Relaxed structures from a DFT study of these cases:
- RuO4 adsorbed on a full inhibitor layer of 1,2,4-triazole (bound by triazole → C2H2N3* + ½ H2; 5.6 per nm²) on bare TiN(100)
- the reaction RuO4 → RuO3* + O* at a full inhibitor layer of 1,2,4-triazole (bound by triazole → C2H2N3* + ½ H2; 5.6 per nm²) on bare TiN(100)
- the reaction [C2HN3]H* + RuO4 → [C2HN3]ORuO2(OH)* at a full inhibitor layer of 1,2,4-triazole (bound by triazole → C2H2N3* + ½ H2; 5.6 per nm²) on bare TiN(100)
- RuO4 adsorbed on a full inhibitor layer of 1,2,4-triazole (bound by triazole → C2H2N3* + ½ H2; 5.6 per nm²), less one molecule per cell, on bare TiN(100)
- the reaction RuO4 → RuO3* + O* at a full inhibitor layer of 1,2,4-triazole (bound by triazole → C2H2N3* + ½ H2; 5.6 per nm²), less one molecule per cell, on bare TiN(100)

They can include metastable forms and reference structures, such as a clean host or a free molecule. Learned potentials proposed many of the starting structures, and made any amorphous part.

A slab (C18H18N107O4RuTi80), relaxed in r2SCAN+rVV10 with the first 80 atoms held:
228
Lattice="13.3585 0 0 0 13.3585 0 0 0 25" pbc="T T F"
N 0 0 6
N 6.679 0 6
Ti 4.676 0.668 6
Ti 11.355 0.668 6
N 2.672 1.336 6
N 9.351 1.336 6
Ti 0.668 2.004 6
Ti 7.347 2.004 6
N 5.343 2.672 6
N 12.023 2.672 6
Ti 3.34 3.34 6
Ti 10.019 3.34 6
N 1.336 4.008 6
N 8.015 4.008 6
Ti 6.011 4.676 6
Ti 12.691 4.676 6
N 4.008 5.343 6
N 10.687 5.343 6
Ti 2.004 6.011 6
Ti 8.683 6.011 6
N 0 6.679 6
N 6.679 6.679 6
Ti 4.676 7.347 6
Ti 11.355 7.347 6
N 2.672 8.015 6
N 9.351 8.015 6
Ti 0.668 8.683 6
Ti 7.347 8.683 6
N 5.343 9.351 6
N 12.023 9.351 6
Ti 3.34 10.019 6
Ti 10.019 10.019 6
N 1.336 10.687 6
N 8.015 10.687 6
Ti 6.011 11.355 6
Ti 12.691 11.355 6
N 4.008 12.023 6
N 10.687 12.023 6
Ti 2.004 12.691 6
Ti 8.683 12.691 6
Ti 0 0 8.112
Ti 6.679 0 8.112
N 4.676 0.668 8.112
N 11.355 0.668 8.112
Ti 2.672 1.336 8.112
Ti 9.351 1.336 8.112
N 0.668 2.004 8.112
N 7.347 2.004 8.112
Ti 5.343 2.672 8.112
Ti 12.023 2.672 8.112
N 3.34 3.34 8.112
N 10.019 3.34 8.112
Ti 1.336 4.008 8.112
Ti 8.015 4.008 8.112
N 6.011 4.676 8.112
N 12.691 4.676 8.112
Ti 4.008 5.343 8.112
Ti 10.687 5.343 8.112
N 2.004 6.011 8.112
N 8.683 6.011 8.112
Ti 0 6.679 8.112
Ti 6.679 6.679 8.112
N 4.676 7.347 8.112
N 11.355 7.347 8.112
Ti 2.672 8.015 8.112
Ti 9.351 8.015 8.112
N 0.668 8.683 8.112
N 7.347 8.683 8.112
Ti 5.343 9.351 8.112
Ti 12.023 9.351 8.112
N 3.34 10.019 8.112
N 10.019 10.019 8.112
Ti 1.336 10.687 8.112
Ti 8.015 10.687 8.112
N 6.011 11.355 8.112
N 12.691 11.355 8.112
Ti 4.008 12.023 8.112
Ti 10.687 12.023 8.112
N 2.004 12.691 8.112
N 8.683 12.691 8.112
Ti 11.349 0.664 10.215
Ti 0.678 2.004 10.224
Ti 7.349 1.996 10.233
Ti 3.363 3.341 10.22
Ti 6.025 4.681 10.219
Ti 12.687 4.671 10.238
N 4.009 5.351 10.249
Ti 1.998 6.019 10.224
Ti 4.657 7.372 10.228
N 2.662 8.016 10.237
Ti 7.333 8.675 10.227
N 5.336 9.354 10.227
Ti 3.324 10.034 10.239
Ti 10.026 10.022 10.233
Ti 5.973 11.344 10.243
Ti 12.718 11.358 10.244
Ti 2.022 12.667 10.24
Ti 8.661 12.678 10.23
N 0.011 -0.001 10.255
Ti 4.663 0.644 10.251
N 2.678 1.332 10.261
N 9.349 1.331 10.253
N 5.352 2.663 10.261
N 12.023 2.672 10.251
Ti 10.021 3.344 10.254
N 1.346 4.014 10.257
N 8.024 4.005 10.261
N 10.693 5.346 10.28
Ti 8.701 6.009 10.262
N -0.001 6.685 10.262
N 6.682 6.676 10.259
Ti 11.357 7.355 10.252
N 9.348 8.016 10.27
Ti 0.687 8.706 10.252
N 12.031 9.357 10.253
N 1.336 10.694 10.256
N 8.005 10.678 10.262
N 4.001 12.023 10.261
N 10.686 12.021 10.258
N 6.667 13.348 10.251
N 11.354 0.661 12.194
N 0.688 2.013 12.196
N 6.017 4.679 12.207
N 4.653 7.369 12.198
N 7.299 8.653 12.248
N 3.337 10.003 12.181
N 4.645 0.685 12.321
N 7.365 1.95 12.278
N 3.404 3.366 12.265
N 12.721 4.632 12.293
N 11.338 7.393 12.3
N 0.669 8.691 12.284
N 10.049 10.049 12.295
N 5.993 11.343 12.279
N 12.704 11.401 12.315
N 8.631 12.652 12.277
Ti 13.342 0.004 12.371
Ti 9.349 1.32 12.375
Ti 2.705 1.371 12.375
Ti 5.386 2.695 12.391
Ti 12.028 2.666 12.378
N 10.032 3.326 12.431
Ti 1.349 3.997 12.375
Ti 8.046 4.004 12.382
Ti 4.011 5.345 12.365
Ti 10.705 5.345 12.415
N 2.002 6.003 12.38
N 8.682 6.015 12.441
Ti 6.671 6.66 12.388
Ti 13.351 6.665 12.366
Ti 9.351 8.012 12.39
Ti 12.031 9.389 12.367
Ti 8.024 10.671 12.373
Ti 10.651 12.034 12.384
N 1.998 12.707 12.365
Ti 6.65 13.335 12.37
Ti 2.646 8.006 12.576
Ti 5.34 9.349 12.555
Ti 1.415 10.718 12.837
Ti 3.919 11.955 12.828
O 2.659 8.308 14.312
O 5.076 9.5 14.289
O 2.769 11.122 14.263
N 9.706 0.626 14.375
N 13.007 0.721 14.357
N 12.411 1.961 14.362
N 2.401 2.111 14.392
N 6.117 3.074 14.418
N 1.766 3.333 14.389
N 7.356 3.67 14.37
N 4.646 5.774 14.355
N 12.722 6.346 14.39
N 5.877 6.4 14.388
N 8.924 8.697 14.4
N 12.482 9.641 14.447
N 8.314 9.931 14.402
N 10.247 12.718 14.398
N 11.498 5.725 14.475
N 6.158 13.117 14.458
N 0.313 10.298 14.601
N 4.928 12.534 14.587
Ru 3.514 9.65 15.413
C 4.08 6.046 15.531
C 13.243 0.438 15.64
C 12.343 2.312 15.648
C 7.632 4.018 15.626
C 13.115 6.57 15.644
C 5.934 6.99 15.584
C 6.536 0.055 15.704
C 9.59 0.983 15.655
C 2.672 1.861 15.675
C 5.762 3.112 15.706
C 1.71 3.703 15.672
C 8.957 8.319 15.679
C 12.059 9.381 15.686
C 8.03 10.187 15.681
C 10.38 12.414 15.692
C 11.267 5.621 15.787
H 3.1 5.688 15.793
H 7.471 0.533 15.931
H 8.54 4.537 15.889
H 0.684 7.077 15.872
H 6.773 7.58 15.91
H 11.143 8.854 15.888
C 0.502 10.396 15.924
C 4.669 12.515 15.901
H 0.347 12.874 15.948
H 3.169 0.96 15.993
H 9.204 1.948 15.951
H 11.929 3.255 15.969
H 1.215 4.608 15.99
H 9.38 7.376 15.99
H 7.532 11.09 16
H 10.784 11.474 16.033
H 4.825 2.726 16.069
H 10.382 5.152 16.189
N 4.842 6.794 16.329
H 3.745 12.141 16.31
H 1.347 10.902 16.36
N 9.976 0.033 16.508
N 12.847 1.396 16.476
N 2.274 2.828 16.504
N 6.68 3.681 16.494
N 8.422 9.215 16.513
N 12.239 6.128 16.552
N 12.88 9.841 16.634
N 5.644 13.053 16.631
O 3.507 9.693 17.052

A slab (C18H18N107O4RuTi80), relaxed in r2SCAN+rVV10 with the first 80 atoms held:
228
Lattice="13.3585 0 0 0 13.3585 0 0 0 25" pbc="T T F"
N 0 0 6
N 6.679 0 6
Ti 4.676 0.668 6
Ti 11.355 0.668 6
N 2.672 1.336 6
N 9.351 1.336 6
Ti 0.668 2.004 6
Ti 7.347 2.004 6
N 5.343 2.672 6
N 12.023 2.672 6
Ti 3.34 3.34 6
Ti 10.019 3.34 6
N 1.336 4.008 6
N 8.015 4.008 6
Ti 6.011 4.676 6
Ti 12.691 4.676 6
N 4.008 5.343 6
N 10.687 5.343 6
Ti 2.004 6.011 6
Ti 8.683 6.011 6
N 0 6.679 6
N 6.679 6.679 6
Ti 4.676 7.347 6
Ti 11.355 7.347 6
N 2.672 8.015 6
N 9.351 8.015 6
Ti 0.668 8.683 6
Ti 7.347 8.683 6
N 5.343 9.351 6
N 12.023 9.351 6
Ti 3.34 10.019 6
Ti 10.019 10.019 6
N 1.336 10.687 6
N 8.015 10.687 6
Ti 6.011 11.355 6
Ti 12.691 11.355 6
N 4.008 12.023 6
N 10.687 12.023 6
Ti 2.004 12.691 6
Ti 8.683 12.691 6
Ti 0 0 8.112
Ti 6.679 0 8.112
N 4.676 0.668 8.112
N 11.355 0.668 8.112
Ti 2.672 1.336 8.112
Ti 9.351 1.336 8.112
N 0.668 2.004 8.112
N 7.347 2.004 8.112
Ti 5.343 2.672 8.112
Ti 12.023 2.672 8.112
N 3.34 3.34 8.112
N 10.019 3.34 8.112
Ti 1.336 4.008 8.112
Ti 8.015 4.008 8.112
N 6.011 4.676 8.112
N 12.691 4.676 8.112
Ti 4.008 5.343 8.112
Ti 10.687 5.343 8.112
N 2.004 6.011 8.112
N 8.683 6.011 8.112
Ti 0 6.679 8.112
Ti 6.679 6.679 8.112
N 4.676 7.347 8.112
N 11.355 7.347 8.112
Ti 2.672 8.015 8.112
Ti 9.351 8.015 8.112
N 0.668 8.683 8.112
N 7.347 8.683 8.112
Ti 5.343 9.351 8.112
Ti 12.023 9.351 8.112
N 3.34 10.019 8.112
N 10.019 10.019 8.112
Ti 1.336 10.687 8.112
Ti 8.015 10.687 8.112
N 6.011 11.355 8.112
N 12.691 11.355 8.112
Ti 4.008 12.023 8.112
Ti 10.687 12.023 8.112
N 2.004 12.691 8.112
N 8.683 12.691 8.112
N 0.003 0.004 10.24
Ti 4.664 0.638 10.248
Ti 11.338 0.669 10.209
Ti 0.662 2.006 10.21
Ti 7.353 1.992 10.233
Ti 3.366 3.342 10.205
N 1.342 4.008 10.244
Ti 6.037 4.68 10.212
N 4.01 5.346 10.241
Ti 1.978 6.028 10.228
Ti 4.637 7.365 10.239
Ti 7.331 8.665 10.216
N 5.335 9.348 10.218
N 12.026 9.356 10.249
Ti 10.02 10.017 10.224
Ti 5.975 11.344 10.245
Ti 12.718 11.362 10.238
Ti 2.022 12.672 10.239
Ti 8.658 12.677 10.229
N 2.676 1.337 10.25
N 9.348 1.334 10.254
N 5.353 2.659 10.254
N 12.024 2.686 10.264
Ti 10.028 3.35 10.263
N 8.028 4.003 10.268
Ti 12.697 4.708 10.272
N 10.7 5.348 10.275
Ti 8.712 6.007 10.269
N 0.007 6.689 10.258
N 6.683 6.672 10.263
Ti 11.393 7.339 10.278
N 2.659 8.021 10.257
N 9.357 8.01 10.275
Ti 0.688 8.688 10.254
Ti 3.323 10.022 10.272
N 1.339 10.696 10.257
N 8.005 10.674 10.262
N 3.995 12.017 10.271
N 10.683 12.021 10.257
N 6.666 13.345 10.255
N 11.346 0.668 12.194
N 0.675 2.018 12.19
N 3.409 3.362 12.249
N 6.013 4.677 12.206
N 2.041 5.921 12.247
N 4.625 7.362 12.194
N 7.311 8.641 12.237
N 0.665 8.75 12.222
N 4.635 0.681 12.323
N 7.365 1.947 12.279
N 12.75 4.661 12.342
N 11.373 7.389 12.345
N 3.352 10.012 12.287
N 10.045 10.044 12.294
N 5.996 11.327 12.277
N 12.696 11.41 12.31
N 8.625 12.649 12.277
N 1.967 12.766 12.286
Ti 13.34 0.025 12.353
Ti 9.349 1.325 12.378
Ti 2.694 1.378 12.361
Ti 5.377 2.678 12.377
Ti 12.027 2.654 12.399
N 10.034 3.325 12.43
Ti 1.344 3.982 12.353
Ti 8.033 4 12.396
Ti 4.025 5.329 12.354
Ti 10.719 5.347 12.409
N 8.68 6.012 12.444
Ti 6.679 6.637 12.401
Ti 9.331 8.007 12.397
Ti 11.982 9.375 12.352
Ti 8.037 10.669 12.38
Ti 10.656 12.042 12.381
Ti 6.653 13.331 12.379
Ti 5.382 9.318 12.505
Ti 2.558 8.011 12.731
Ti 1.344 10.727 12.819
Ti 3.9 11.972 12.807
Ti 0.146 6.757 12.895
O 1.381 7.326 14.099
O 2.539 11.391 14.192
N 13.02 0.686 14.339
N 4.597 5.822 14.345
O 5.284 9.286 14.273
N 9.696 0.63 14.372
N 12.43 1.929 14.387
N 2.378 2.102 14.375
N 6.066 3.024 14.387
N 1.781 3.343 14.37
N 7.283 3.67 14.396
N 5.86 6.377 14.388
N 8.911 8.681 14.397
N 12.424 9.585 14.419
N 8.317 9.923 14.403
N 10.246 12.726 14.396
N 11.268 5.546 14.508
Ru 3.401 9.659 14.497
N 6.137 13.108 14.458
N 12.456 6.213 14.63
N 0.241 10.263 14.596
N 4.927 12.48 14.588
C 13.263 0.355 15.609
C 4.077 6.027 15.562
C 5.983 6.855 15.632
C 6.525 0.018 15.709
C 9.57 0.985 15.652
C 2.605 1.827 15.661
C 12.376 2.235 15.687
C 5.652 3.027 15.657
C 1.71 3.704 15.653
C 7.473 4.023 15.668
C 8.926 8.291 15.673
C 11.987 9.309 15.65
C 8.023 10.171 15.682
C 10.376 12.422 15.691
C 10.903 5.28 15.763
H 3.08 5.72 15.818
H 11.075 8.771 15.835
H 7.442 0.526 15.938
H 9.173 1.947 15.946
C 12.701 6.319 15.941
C 0.413 10.346 15.919
C 4.698 12.393 15.903
H 0.37 12.781 15.876
H 3.058 0.9 15.979
H 4.722 2.588 15.971
H 11.976 3.168 16.05
H 1.249 4.629 15.963
H 8.308 4.62 15.986
H 10.03 4.7 15.999
H 9.341 7.342 15.982
H 6.862 7.368 15.977
H 7.53 11.075 16.004
H 10.788 11.485 16.033
O 3.101 9.218 16.097
H 0.211 6.836 16.319
H 3.822 11.912 16.311
N 4.909 6.648 16.393
H 1.276 10.809 16.367
N 9.96 0.038 16.505
N 12.878 1.286 16.478
N 2.223 2.801 16.489
N 6.503 3.629 16.49
N 8.396 9.187 16.508
N 12.789 9.771 16.611
N 5.664 12.945 16.635
N 11.754 5.744 16.685
